Relaxed structures from a DFT study of the fcc Cu(111) / fcc Rh(111) junction

They can include metastable forms and reference structures, such as a clean host or a free molecule. Learned potentials proposed many of the starting structures, and made any amorphous part.

The stack (Cu80Rh65), relaxed in r2SCAN under constraints:
145
Lattice="9.9016 0 0 -4.9508 8.575 0 0 0 33" pbc="T T F"
Cu 0 1.429 6.5
Cu 2.475 1.429 6.5
Cu 4.951 1.429 6.5
Cu 7.426 1.429 6.5
Cu -1.238 3.573 6.5
Cu 1.238 3.573 6.5
Cu 3.713 3.573 6.5
Cu 6.188 3.573 6.5
Cu -2.475 5.717 6.5
Cu 0 5.717 6.5
Cu 2.475 5.717 6.5
Cu 4.951 5.717 6.5
Cu -3.713 7.86 6.5
Cu -1.238 7.86 6.5
Cu 1.238 7.86 6.5
Cu 3.713 7.86 6.5
Cu 1.238 0.715 8.595
Cu 3.713 0.715 8.595
Cu 6.189 0.715 8.595
Cu 8.664 0.715 8.595
Cu 0 2.858 8.595
Cu 2.475 2.858 8.595
Cu 4.951 2.858 8.595
Cu 7.426 2.858 8.595
Cu -1.238 5.002 8.595
Cu 1.238 5.002 8.595
Cu 3.713 5.002 8.595
Cu 6.188 5.002 8.595
Cu -2.475 7.146 8.595
Cu 0 7.146 8.595
Cu 2.475 7.146 8.595
Cu 4.951 7.146 8.595
Cu 7.418 0.004 10.694
Cu 9.891 0.006 10.688
Cu -1.238 2.146 10.696
Cu 1.237 2.139 10.704
Cu 3.709 2.124 10.684
Cu 6.186 2.131 10.673
Cu -2.465 4.286 10.659
Cu 0.014 4.288 10.692
Cu 2.479 4.281 10.689
Cu 4.948 4.277 10.654
Cu -1.225 6.431 10.675
Cu 1.244 6.432 10.694
Cu 3.703 6.437 10.668
Cu 6.185 6.433 10.657
Cu -2.479 8.566 10.694
Cu -0.001 8.564 10.694
Cu 6.212 3.564 12.707
Cu -2.468 5.74 12.712
Cu 4.926 5.704 12.697
Cu -0.014 1.442 12.816
Cu 2.465 1.396 12.815
Cu 4.96 1.395 12.786
Cu 7.427 1.443 12.804
Cu 3.73 3.519 12.753
Cu -1.206 3.605 12.776
Cu 1.263 3.56 12.815
Cu 0.024 5.73 12.8
Cu 2.481 5.7 12.789
Cu -3.76 7.86 12.769
Cu -1.246 7.851 12.805
Cu 1.236 7.856 12.826
Cu 3.677 7.866 12.785
Cu 6.182 5.032 14.685
Cu 5.118 2.82 14.816
Cu 7.539 2.968 14.846
Cu 3.734 4.84 14.804
Cu 4.817 7.046 14.822
Cu -2.613 7.22 14.844
Cu 1.154 0.705 14.932
Cu 3.743 0.728 14.913
Cu 6.281 0.709 14.937
Cu 8.658 0.702 14.913
Cu 2.531 2.775 14.923
Cu 0.031 2.907 14.938
Cu 1.227 4.966 14.911
Cu -1.277 5.156 14.853
Cu 2.425 7.037 14.928
Cu -0.044 7.207 14.946
Rh 5.058 0.28 17.114
Rh 2.431 0.971 17.117
Rh -0.247 1.592 17.121
Rh 6.918 2.221 17.109
Rh 4.241 2.971 17.105
Rh 1.615 3.618 17.119
Rh -1.028 4.177 17.108
Rh 6.22 4.891 17.115
Rh 3.544 5.655 17.105
Rh 0.9 6.24 17.113
Rh -1.713 6.851 17.107
Rh -4.362 7.583 17.106
Rh 2.792 8.234 17.112
Rh 5.419 1.841 19.25
Rh 7.35 3.798 19.24
Rh 4.685 4.488 19.228
Rh -3.289 6.44 19.231
Rh 3.955 7.14 19.249
Rh 0.892 0.523 19.27
Rh 8.114 1.187 19.261
Rh 2.774 2.497 19.269
Rh 0.128 3.146 19.273
Rh 2.042 5.142 19.255
Rh -0.624 5.763 19.255
Rh 1.269 7.777 19.264
Rh -1.406 8.414 19.258
Rh 9.262 0.081 21.437
Rh 6.593 0.741 21.432
Rh 3.929 1.393 21.435
Rh 1.267 2.055 21.446
Rh -1.403 2.72 21.436
Rh 5.833 3.378 21.427
Rh 3.176 4.037 21.433
Rh 0.512 4.695 21.437
Rh -2.16 5.351 21.428
Rh 5.077 6.014 21.425
Rh 2.415 6.677 21.431
Rh -0.256 7.329 21.432
Rh -2.924 7.985 21.434
Rh 5.075 0.298 23.579
Rh 2.409 0.957 23.579
Rh -0.257 1.617 23.579
Rh 6.979 2.276 23.579
Rh 4.313 2.936 23.579
Rh 1.647 3.596 23.579
Rh -1.018 4.255 23.579
Rh 6.217 4.915 23.579
Rh 3.552 5.575 23.579
Rh 0.886 6.234 23.579
Rh -1.78 6.894 23.579
Rh 5.456 7.553 23.579
Rh 2.79 8.213 23.579
Rh 0.886 0.517 25.747
Rh 8.121 1.177 25.747
Rh 5.456 1.837 25.747
Rh 2.79 2.496 25.747
Rh 0.124 3.156 25.747
Rh 7.36 3.816 25.747
Rh 4.694 4.475 25.747
Rh 2.028 5.135 25.747
Rh -0.638 5.794 25.747
Rh -3.303 6.454 25.747
Rh 3.932 7.114 25.747
Rh 1.267 7.773 25.747
Rh -1.399 8.433 25.747

The stack (Cu80Rh65), relaxed in r2SCAN under constraints:
145
Lattice="9.9016 0 0 -4.9508 8.575 0 0 0 33" pbc="T T F"
Cu 0 1.429 6.5
Cu 2.475 1.429 6.5
Cu 4.951 1.429 6.5
Cu 7.426 1.429 6.5
Cu -1.238 3.573 6.5
Cu 1.238 3.573 6.5
Cu 3.713 3.573 6.5
Cu 6.188 3.573 6.5
Cu -2.475 5.717 6.5
Cu 0 5.717 6.5
Cu 2.475 5.717 6.5
Cu 4.951 5.717 6.5
Cu -3.713 7.86 6.5
Cu -1.238 7.86 6.5
Cu 1.238 7.86 6.5
Cu 3.713 7.86 6.5
Cu 1.238 0.715 8.595
Cu 3.713 0.715 8.595
Cu 6.189 0.715 8.595
Cu 8.664 0.715 8.595
Cu 0 2.858 8.595
Cu 2.475 2.858 8.595
Cu 4.951 2.858 8.595
Cu 7.426 2.858 8.595
Cu -1.238 5.002 8.595
Cu 1.238 5.002 8.595
Cu 3.713 5.002 8.595
Cu 6.188 5.002 8.595
Cu -2.475 7.146 8.595
Cu 0 7.146 8.595
Cu 2.475 7.146 8.595
Cu 4.951 7.146 8.595
Cu 0 8.573 10.649
Cu 0.012 0 10.696
Cu 7.443 0.002 10.667
Cu -1.232 2.139 10.691
Cu 1.232 2.148 10.689
Cu 6.187 2.141 10.677
Cu 3.701 2.153 10.67
Cu -0.005 4.276 10.685
Cu 2.468 4.293 10.698
Cu 4.945 4.286 10.702
Cu 7.421 4.271 10.696
Cu -1.241 6.413 10.663
Cu 1.242 6.427 10.668
Cu 3.721 6.433 10.697
Cu 6.191 6.422 10.697
Cu -2.479 8.573 10.67
Cu 4.908 1.435 12.719
Cu 0.019 5.697 12.743
Cu -1.233 7.823 12.701
Cu 1.264 7.885 12.703
Cu 0.007 1.429 12.82
Cu 2.448 1.422 12.758
Cu 7.427 1.441 12.767
Cu -1.237 3.551 12.815
Cu 1.227 3.576 12.816
Cu 3.676 3.585 12.804
Cu 6.159 3.553 12.809
Cu -2.465 5.665 12.788
Cu 2.489 5.747 12.796
Cu 4.958 5.71 12.818
Cu -3.689 7.834 12.8
Cu 3.748 7.881 12.797
Cu 0.108 7.165 14.717
Cu 3.635 0.589 14.75
Cu 6.083 0.814 14.761
Cu 1.196 0.607 14.909
Cu 8.595 0.814 14.914
Cu 2.42 2.763 14.905
Cu 4.806 2.836 14.889
Cu 7.372 2.919 14.911
Cu -1.093 4.989 14.89
Cu 1.351 5.044 14.892
Cu 3.718 5.041 14.939
Cu 6.185 4.965 14.935
Cu -2.384 7.009 14.852
Cu 4.979 7.126 14.927
Cu 2.511 7.293 14.862
Cu 0.019 2.851 14.959
Rh 6.619 0.385 17.104
Rh 3.951 1.155 17.103
Rh 1.242 1.802 17.113
Rh 8.496 2.394 17.114
Rh 5.874 3.087 17.115
Rh 3.165 3.739 17.113
Rh 0.423 4.375 17.111
Rh -2.231 5.079 17.11
Rh 5.034 5.72 17.125
Rh 2.349 6.297 17.113
Rh -0.349 7.025 17.107
Rh -2.998 7.766 17.112
Rh 4.284 8.336 17.111
Rh 2.399 0.685 19.241
Rh 6.955 1.953 19.247
Rh 0.827 5.938 19.24
Rh -1.837 6.607 19.25
Rh 0.097 8.572 19.215
Rh -0.276 1.312 19.262
Rh 4.298 2.654 19.259
Rh 1.615 3.317 19.261
Rh -1.074 3.955 19.26
Rh 6.178 4.616 19.272
Rh 3.521 5.277 19.272
Rh 5.428 7.256 19.268
Rh 2.767 7.887 19.254
Rh 0.863 0.224 21.433
Rh 8.092 0.876 21.432
Rh 5.424 1.535 21.427
Rh 2.76 2.204 21.432
Rh 0.091 2.861 21.431
Rh 7.326 3.511 21.435
Rh 4.661 4.179 21.444
Rh 1.99 4.845 21.435
Rh -0.674 5.5 21.431
Rh -3.333 6.158 21.44
Rh 3.903 6.818 21.441
Rh 1.232 7.478 21.425
Rh -1.427 8.139 21.425
Rh 6.566 0.442 23.579
Rh 3.901 1.101 23.579
Rh 1.235 1.761 23.579
Rh 8.471 2.421 23.579
Rh 5.805 3.08 23.579
Rh 3.139 3.74 23.579
Rh 0.473 4.399 23.579
Rh -2.193 5.059 23.579
Rh 5.043 5.719 23.579
Rh 2.377 6.378 23.579
Rh -0.289 7.038 23.579
Rh -2.954 7.698 23.579
Rh 4.281 8.357 23.579
Rh 5.043 0.002 25.747
Rh 2.377 0.662 25.747
Rh -0.289 1.321 25.747
Rh 6.947 1.981 25.747
Rh 4.281 2.64 25.747
Rh 1.616 3.3 25.747
Rh -1.05 3.96 25.747
Rh 6.186 4.619 25.747
Rh 3.52 5.279 25.747
Rh 0.854 5.939 25.747
Rh -1.812 6.598 25.747
Rh 5.424 7.258 25.747
Rh 2.758 7.917 25.747

The stack (Cu80Rh65), relaxed in r2SCAN under constraints:
145
Lattice="9.9016 0 0 -4.9508 8.575 0 0 0 33" pbc="T T F"
Cu 0 1.429 6.5
Cu 2.475 1.429 6.5
Cu 4.951 1.429 6.5
Cu 7.426 1.429 6.5
Cu -1.238 3.573 6.5
Cu 1.238 3.573 6.5
Cu 3.713 3.573 6.5
Cu 6.188 3.573 6.5
Cu -2.475 5.717 6.5
Cu 0 5.717 6.5
Cu 2.475 5.717 6.5
Cu 4.951 5.717 6.5
Cu -3.713 7.86 6.5
Cu -1.238 7.86 6.5
Cu 1.238 7.86 6.5
Cu 3.713 7.86 6.5
Cu 1.238 0.715 8.595
Cu 3.713 0.715 8.595
Cu 6.189 0.715 8.595
Cu 8.664 0.715 8.595
Cu 0 2.858 8.595
Cu 2.475 2.858 8.595
Cu 4.951 2.858 8.595
Cu 7.426 2.858 8.595
Cu -1.238 5.002 8.595
Cu 1.238 5.002 8.595
Cu 3.713 5.002 8.595
Cu 6.188 5.002 8.595
Cu -2.475 7.146 8.595
Cu 0 7.146 8.595
Cu 2.475 7.146 8.595
Cu 4.951 7.146 8.595
Cu 0.003 0.004 10.688
Cu 7.417 0.004 10.681
Cu 1.243 2.13 10.682
Cu 3.721 2.134 10.679
Cu 6.189 2.143 10.7
Cu 8.663 2.137 10.699
Cu -2.475 4.285 10.697
Cu -0.004 4.273 10.669
Cu 2.481 4.279 10.652
Cu 4.962 4.292 10.674
Cu -3.711 6.438 10.69
Cu -1.249 6.427 10.683
Cu 1.224 6.429 10.657
Cu 3.715 6.441 10.659
Cu -2.475 8.57 10.695
Cu -0.008 8.571 10.69
Cu 1.259 3.559 12.736
Cu 3.752 3.561 12.729
Cu -0.038 5.678 12.739
Cu 2.467 5.72 12.687
Cu 2.514 1.419 12.799
Cu 4.974 1.401 12.813
Cu 7.426 1.432 12.821
Cu 0.017 1.452 12.816
Cu -1.25 3.56 12.803
Cu 6.187 3.568 12.812
Cu -2.514 5.708 12.815
Cu 4.933 5.745 12.762
Cu -1.25 7.829 12.81
Cu 1.224 7.839 12.767
Cu -3.72 7.884 12.813
Cu 3.703 7.902 12.758
Cu 2.578 4.311 14.72
Cu 0.086 4.14 14.848
Cu 1.154 6.306 14.762
Cu 3.595 6.528 14.775
Cu 9.848 0.05 14.913
Cu 1.384 2.127 14.895
Cu 8.664 2.097 14.946
Cu 3.825 2.199 14.889
Cu -2.443 4.263 14.934
Cu 4.989 4.433 14.867
Cu -1.275 6.32 14.909
Cu 6.12 6.524 14.921
Cu -0.056 8.489 14.912
Cu 2.328 8.559 14.898
Cu 6.193 2.186 14.952
Cu -2.454 8.564 14.953
Rh 8.369 0.222 17.118
Rh 5.661 0.873 17.118
Rh 2.919 1.51 17.112
Rh 0.263 2.216 17.115
Rh 7.529 2.858 17.129
Rh 4.847 3.432 17.115
Rh 2.151 4.159 17.112
Rh -0.497 4.905 17.112
Rh -3.119 5.476 17.115
Rh 4.169 6.096 17.108
Rh 1.502 6.865 17.108
Rh -1.212 7.513 17.115
Rh -3.861 8.107 17.116
Rh 3.325 3.073 19.244
Rh 2.596 5.707 19.22
Rh -0.054 6.398 19.245
Rh 4.112 0.453 19.264
Rh 1.423 1.092 19.263
Rh 8.675 1.753 19.275
Rh 6.018 2.413 19.276
Rh 0.66 3.744 19.251
Rh -1.975 4.393 19.27
Rh 5.265 5.023 19.258
Rh -2.73 7.025 19.265
Rh 4.501 7.665 19.251
Rh 1.845 8.366 19.264
Rh -0.078 0.648 21.439
Rh 7.158 1.315 21.448
Rh 4.488 1.982 21.439
Rh 1.823 2.637 21.434
Rh -0.835 3.294 21.443
Rh 6.402 3.955 21.445
Rh 3.73 4.614 21.429
Rh 1.071 5.276 21.428
Rh -1.59 5.936 21.436
Rh 5.639 6.587 21.435
Rh 2.971 7.246 21.431
Rh 0.307 7.916 21.436
Rh -2.362 8.573 21.435
Rh 8.303 0.217 23.582
Rh 5.637 0.876 23.582
Rh 2.971 1.536 23.582
Rh 0.305 2.196 23.582
Rh 7.541 2.855 23.582
Rh 4.875 3.515 23.582
Rh 2.209 4.174 23.582
Rh -0.457 4.834 23.582
Rh -3.122 5.494 23.582
Rh 4.113 6.153 23.582
Rh 1.448 6.813 23.582
Rh -1.218 7.473 23.582
Rh -3.884 8.132 23.582
Rh 4.113 0.437 25.751
Rh 1.448 1.096 25.751
Rh 8.683 1.756 25.751
Rh 6.018 2.415 25.751
Rh 3.352 3.075 25.751
Rh 0.686 3.735 25.751
Rh -1.98 4.394 25.751
Rh 5.256 5.054 25.751
Rh 2.59 5.714 25.751
Rh -0.076 6.373 25.751
Rh -2.742 7.033 25.751
Rh 4.494 7.692 25.751
Rh 1.828 8.352 25.751

The stack (Cu79Rh65), relaxed in r2SCAN under constraints:
144
Lattice="9.9016 0 0 -4.9508 8.575 0 0 0 33" pbc="T T F"
Cu 0 1.429 6.5
Cu 2.475 1.429 6.5
Cu 4.951 1.429 6.5
Cu 7.426 1.429 6.5
Cu -1.238 3.573 6.5
Cu 1.238 3.573 6.5
Cu 3.713 3.573 6.5
Cu 6.188 3.573 6.5
Cu -2.475 5.717 6.5
Cu 0 5.717 6.5
Cu 2.475 5.717 6.5
Cu 4.951 5.717 6.5
Cu -3.713 7.86 6.5
Cu -1.238 7.86 6.5
Cu 1.238 7.86 6.5
Cu 3.713 7.86 6.5
Cu 1.238 0.715 8.595
Cu 3.713 0.715 8.595
Cu 6.189 0.715 8.595
Cu 8.664 0.715 8.595
Cu 0 2.858 8.595
Cu 2.475 2.858 8.595
Cu 4.951 2.858 8.595
Cu 7.426 2.858 8.595
Cu -1.238 5.002 8.595
Cu 1.238 5.002 8.595
Cu 3.713 5.002 8.595
Cu 6.188 5.002 8.595
Cu -2.475 7.146 8.595
Cu 0 7.146 8.595
Cu 2.475 7.146 8.595
Cu 4.951 7.146 8.595
Cu 7.42 0.004 10.695
Cu 9.89 0.007 10.679
Cu -1.239 2.148 10.684
Cu 1.237 2.141 10.691
Cu 3.71 2.126 10.679
Cu 6.185 2.134 10.678
Cu -2.471 4.288 10.669
Cu 0.014 4.289 10.679
Cu 2.482 4.282 10.684
Cu 4.951 4.279 10.668
Cu -1.231 6.428 10.678
Cu 1.246 6.431 10.695
Cu 3.71 6.434 10.678
Cu 6.183 6.43 10.669
Cu -2.482 8.567 10.684
Cu -0.003 8.563 10.695
Cu 6.213 3.583 12.743
Cu -2.502 5.726 12.744
Cu 4.951 5.682 12.743
Cu -0.014 1.448 12.791
Cu 2.461 1.402 12.791
Cu 4.96 1.4 12.788
Cu 7.43 1.452 12.797
Cu 3.738 3.52 12.754
Cu -1.21 3.615 12.755
Cu 1.264 3.568 12.791
Cu 0.016 5.734 12.787
Cu 2.497 5.695 12.796
Cu -1.265 7.846 12.796
Cu -3.769 7.857 12.755
Cu 1.237 7.856 12.812
Cu 3.686 7.859 12.788
Cu 5.152 2.849 14.812
Cu 7.532 3.023 14.816
Cu 3.801 4.822 14.814
Cu -1.333 5.179 14.813
Cu 4.843 6.969 14.812
Cu -2.674 7.153 14.815
Cu 1.156 0.698 14.894
Cu 3.716 0.727 14.882
Cu 6.286 0.725 14.906
Cu 8.674 0.699 14.883
Cu 2.524 2.792 14.893
Cu 0.027 2.931 14.894
Cu 1.221 4.995 14.882
Cu 2.436 7.051 14.906
Cu -0.061 7.223 14.906
Rh 6.187 4.996 16.842
Rh 5.031 0.36 17.07
Rh 2.402 1.059 17.075
Rh -0.281 1.669 17.076
Rh 6.874 2.309 17.053
Rh 4.213 3.064 17.053
Rh 1.589 3.687 17.076
Rh -1.055 4.253 17.054
Rh 3.517 5.745 17.053
Rh 0.879 6.313 17.07
Rh -1.731 6.935 17.054
Rh -4.4 7.672 17.053
Rh 2.751 8.316 17.07
Rh 7.3 3.897 19.146
Rh 4.676 4.582 19.147
Rh -3.319 6.511 19.147
Rh 0.861 0.607 19.218
Rh 8.077 1.275 19.204
Rh 5.388 1.928 19.196
Rh 2.75 2.58 19.218
Rh 0.097 3.23 19.218
Rh 2.018 5.222 19.203
Rh -0.658 5.84 19.196
Rh 3.928 7.223 19.196
Rh 1.236 7.856 19.217
Rh -1.436 8.495 19.203
Rh 9.232 0.167 21.378
Rh 6.563 0.827 21.375
Rh 3.899 1.477 21.379
Rh 1.237 2.14 21.391
Rh -1.44 2.81 21.368
Rh 5.804 3.466 21.361
Rh 3.154 4.123 21.368
Rh 0.48 4.778 21.378
Rh -2.195 5.433 21.361
Rh 5.051 6.097 21.361
Rh 2.386 6.76 21.374
Rh -0.288 7.41 21.375
Rh -2.955 8.063 21.369
Rh 5.045 0.382 23.518
Rh 2.379 1.041 23.518
Rh -0.287 1.701 23.518
Rh 6.949 2.361 23.518
Rh 4.283 3.02 23.518
Rh 1.617 3.68 23.518
Rh -1.049 4.339 23.518
Rh 6.187 4.999 23.518
Rh 3.521 5.659 23.518
Rh 0.856 6.318 23.518
Rh -1.81 6.978 23.518
Rh 5.426 7.638 23.518
Rh 2.76 8.297 23.518
Rh 0.856 0.602 25.687
Rh 8.091 1.261 25.687
Rh 5.426 1.921 25.687
Rh 2.76 2.58 25.687
Rh 0.094 3.24 25.687
Rh 7.33 3.9 25.687
Rh 4.664 4.559 25.687
Rh 1.998 5.219 25.687
Rh -0.668 5.879 25.687
Rh -3.334 6.538 25.687
Rh 3.902 7.198 25.687
Rh 1.236 7.857 25.687
Rh -1.429 8.517 25.687

The stack (Cu78Rh65), relaxed in r2SCAN under constraints:
143
Lattice="9.9016 0 0 -4.9508 8.575 0 0 0 33" pbc="T T F"
Cu 0 1.429 6.5
Cu 2.475 1.429 6.5
Cu 4.951 1.429 6.5
Cu 7.426 1.429 6.5
Cu -1.238 3.573 6.5
Cu 1.238 3.573 6.5
Cu 3.713 3.573 6.5
Cu 6.188 3.573 6.5
Cu -2.475 5.717 6.5
Cu 0 5.717 6.5
Cu 2.475 5.717 6.5
Cu 4.951 5.717 6.5
Cu -3.713 7.86 6.5
Cu -1.238 7.86 6.5
Cu 1.238 7.86 6.5
Cu 3.713 7.86 6.5
Cu 1.238 0.715 8.595
Cu 3.713 0.715 8.595
Cu 6.189 0.715 8.595
Cu 8.664 0.715 8.595
Cu 0 2.858 8.595
Cu 2.475 2.858 8.595
Cu 4.951 2.858 8.595
Cu 7.426 2.858 8.595
Cu -1.238 5.002 8.595
Cu 1.238 5.002 8.595
Cu 3.713 5.002 8.595
Cu 6.188 5.002 8.595
Cu -2.475 7.146 8.595
Cu 0 7.146 8.595
Cu 2.475 7.146 8.595
Cu 4.951 7.146 8.595
Cu 0 8.572 10.648
Cu 7.435 0.001 10.674
Cu -1.234 2.139 10.697
Cu 1.237 2.146 10.697
Cu 3.705 2.148 10.674
Cu 6.191 2.144 10.673
Cu -0.005 4.282 10.697
Cu 2.471 4.291 10.691
Cu 4.944 4.286 10.684
Cu 7.422 4.279 10.69
Cu -1.24 6.419 10.674
Cu 1.239 6.424 10.672
Cu 3.717 6.434 10.684
Cu 6.19 6.423 10.683
Cu -4.944 8.573 10.69
Cu -2.48 8.574 10.672
Cu 4.943 1.406 12.72
Cu -1.218 7.858 12.719
Cu 1.225 7.872 12.72
Cu 0.017 1.422 12.807
Cu 2.489 1.402 12.791
Cu 7.398 1.426 12.791
Cu -1.251 3.556 12.807
Cu 1.232 3.586 12.807
Cu 3.69 3.562 12.788
Cu 6.15 3.563 12.784
Cu -2.459 5.697 12.787
Cu 0.013 5.736 12.79
Cu 2.488 5.749 12.784
Cu 4.95 5.714 12.776
Cu -3.689 7.828 12.783
Cu 3.718 7.881 12.787
Cu 4.822 2.589 14.817
Cu -2.187 7.164 14.816
Cu 2.312 7.388 14.817
Cu -0.002 8.569 14.803
Cu 1.284 0.591 14.854
Cu 8.581 0.818 14.854
Cu 2.426 2.733 14.854
Cu -0.001 2.858 14.898
Cu 7.294 2.877 14.854
Cu -1.109 5.021 14.853
Cu 3.721 4.986 14.868
Cu 6.194 5.015 14.868
Cu 1.318 5.105 14.854
Cu 4.933 7.144 14.868
Rh 6.505 0.45 16.862
Rh 3.78 1.12 16.86
Rh -0.391 6.998 16.862
Rh 1.144 1.797 17.023
Rh 8.409 2.393 17.023
Rh 5.774 3.108 17.019
Rh 3.068 3.744 17.025
Rh 0.342 4.378 17.022
Rh -2.305 5.071 17.025
Rh 4.949 5.715 17.043
Rh 2.277 6.303 17.019
Rh -3.107 7.733 17.019
Rh 4.182 8.328 17.025
Rh -0.003 8.573 19.046
Rh 2.302 0.671 19.125
Rh 6.852 1.953 19.125
Rh 4.198 2.619 19.114
Rh 0.737 5.946 19.125
Rh -1.898 6.613 19.115
Rh 2.641 7.912 19.113
Rh -0.373 1.306 19.16
Rh 1.525 3.312 19.161
Rh -1.162 3.952 19.16
Rh 6.089 4.615 19.171
Rh 3.424 5.277 19.171
Rh 5.33 7.254 19.171
Rh 0.767 0.22 21.321
Rh 7.99 0.878 21.314
Rh 5.327 1.529 21.299
Rh 2.668 2.194 21.314
Rh -0.002 2.858 21.32
Rh 7.23 3.511 21.322
Rh 4.566 4.166 21.32
Rh 1.898 4.844 21.322
Rh -0.763 5.503 21.315
Rh -3.419 6.16 21.321
Rh 3.797 6.824 21.32
Rh 1.133 7.484 21.299
Rh -1.515 8.138 21.299
Rh 6.472 0.44 23.461
Rh 3.806 1.1 23.461
Rh 1.14 1.759 23.461
Rh 8.376 2.419 23.461
Rh 5.71 3.078 23.461
Rh 3.044 3.738 23.461
Rh 0.378 4.398 23.461
Rh -2.287 5.057 23.461
Rh 4.948 5.717 23.461
Rh 2.283 6.377 23.461
Rh -0.383 7.036 23.461
Rh -3.049 7.696 23.461
Rh 4.187 8.355 23.461
Rh 4.948 0 25.629
Rh 2.283 0.66 25.629
Rh -0.383 1.319 25.629
Rh 6.852 1.979 25.629
Rh 4.187 2.639 25.629
Rh 1.521 3.298 25.629
Rh -1.145 3.958 25.629
Rh 6.091 4.618 25.629
Rh 3.425 5.277 25.629
Rh 0.759 5.937 25.629
Rh -1.907 6.596 25.629
Rh 5.329 7.256 25.629
Rh 2.663 7.916 25.629

The stack (Cu77Rh65), relaxed in r2SCAN under constraints:
142
Lattice="9.9016 0 0 -4.9508 8.575 0 0 0 33" pbc="T T F"
Cu 0 1.429 6.5
Cu 2.475 1.429 6.5
Cu 4.951 1.429 6.5
Cu 7.426 1.429 6.5
Cu -1.238 3.573 6.5
Cu 1.238 3.573 6.5
Cu 3.713 3.573 6.5
Cu 6.188 3.573 6.5
Cu -2.475 5.717 6.5
Cu 0 5.717 6.5
Cu 2.475 5.717 6.5
Cu 4.951 5.717 6.5
Cu -3.713 7.86 6.5
Cu -1.238 7.86 6.5
Cu 1.238 7.86 6.5
Cu 3.713 7.86 6.5
Cu 1.238 0.715 8.595
Cu 3.713 0.715 8.595
Cu 6.189 0.715 8.595
Cu 8.664 0.715 8.595
Cu 0 2.858 8.595
Cu 2.475 2.858 8.595
Cu 4.951 2.858 8.595
Cu 7.426 2.858 8.595
Cu -1.238 5.002 8.595
Cu 1.238 5.002 8.595
Cu 3.713 5.002 8.595
Cu 6.188 5.002 8.595
Cu -2.475 7.146 8.595
Cu 0 7.146 8.595
Cu 2.475 7.146 8.595
Cu 4.951 7.146 8.595
Cu 0.014 4.262 10.631
Cu -1.259 6.424 10.641
Cu 1.232 6.447 10.635
Cu 2.457 0.007 10.692
Cu 4.917 0.009 10.684
Cu 1.245 2.146 10.691
Cu 6.18 2.132 10.704
Cu 8.668 2.112 10.685
Cu 3.71 2.163 10.702
Cu 2.5 4.312 10.672
Cu 4.972 4.291 10.702
Cu 7.438 4.257 10.685
Cu -3.706 6.428 10.698
Cu 3.729 6.449 10.679
Cu -4.95 8.573 10.711
Cu 2.46 8.568 10.697
Cu -0.015 5.674 12.614
Cu -1.131 3.501 12.747
Cu 1.35 3.638 12.747
Cu 2.445 5.849 12.726
Cu 0.082 1.436 12.824
Cu 2.499 1.434 12.799
Cu 4.893 1.435 12.832
Cu 7.413 1.414 12.799
Cu 6.229 3.525 12.834
Cu 3.755 3.659 12.822
Cu -2.469 5.6 12.777
Cu 4.941 5.746 12.796
Cu -3.736 7.82 12.835
Cu -1.328 7.771 12.763
Cu 1.104 7.884 12.772
Cu 3.678 7.927 12.823
Cu 1.482 0.607 14.886
Cu 8.716 1.112 14.884
Cu 6.154 1.93 14.884
Cu 3.467 2.424 14.884
Cu 0.487 3.095 14.873
Cu -2.042 4.007 14.873
Cu 5.277 4.481 14.883
Cu 2.677 4.935 14.879
Cu 0.058 5.94 14.915
Cu -2.583 6.716 14.88
Cu 4.704 7.106 14.885
Cu 2.143 7.633 14.882
Cu -0.573 8.544 14.881
Rh 5.785 0.32 16.96
Rh 3.07 0.966 16.967
Rh 0.385 1.638 16.987
Rh 7.653 2.325 16.956
Rh 4.968 2.96 16.972
Rh 2.275 3.579 16.961
Rh -0.377 4.306 16.956
Rh 6.853 4.987 16.965
Rh 4.194 5.6 16.963
Rh 1.562 6.24 16.973
Rh -1.108 6.941 16.978
Rh -3.782 7.596 16.991
Rh 3.47 8.228 16.99
Rh 1.546 0.552 19.126
Rh 8.772 1.207 19.123
Rh 6.121 1.866 19.107
Rh 3.446 2.52 19.111
Rh 0.769 3.189 19.116
Rh -1.889 3.855 19.107
Rh 5.349 4.504 19.112
Rh 2.683 5.146 19.113
Rh 0.024 5.823 19.117
Rh -2.637 6.488 19.123
Rh 4.595 7.132 19.126
Rh 1.929 7.791 19.118
Rh -0.726 8.466 19.113
Rh 0.021 0.107 21.295
Rh 7.258 0.766 21.293
Rh 4.596 1.428 21.289
Rh 1.924 2.088 21.293
Rh -0.745 2.75 21.293
Rh 6.495 3.407 21.288
Rh 3.83 4.061 21.291
Rh 1.163 4.723 21.294
Rh -1.501 5.387 21.294
Rh 5.736 6.042 21.295
Rh 3.069 6.697 21.293
Rh 0.406 7.363 21.294
Rh -2.257 8.026 21.294
Rh 5.734 0.328 23.441
Rh 3.069 0.987 23.441
Rh 0.403 1.647 23.441
Rh 7.639 2.306 23.441
Rh 4.973 2.966 23.441
Rh 2.307 3.626 23.441
Rh -0.359 4.285 23.441
Rh 6.877 4.945 23.441
Rh 4.211 5.605 23.441
Rh 1.545 6.264 23.441
Rh -1.121 6.924 23.441
Rh -3.786 7.583 23.441
Rh 3.449 8.243 23.441
Rh 1.545 0.547 25.61
Rh 8.781 1.207 25.61
Rh 6.115 1.867 25.61
Rh 3.449 2.526 25.61
Rh 0.784 3.186 25.61
Rh -1.882 3.846 25.61
Rh 5.354 4.505 25.61
Rh 2.688 5.165 25.61
Rh 0.022 5.824 25.61
Rh -2.644 6.484 25.61
Rh 4.592 7.144 25.61
Rh 1.926 7.803 25.61
Rh -0.74 8.463 25.61
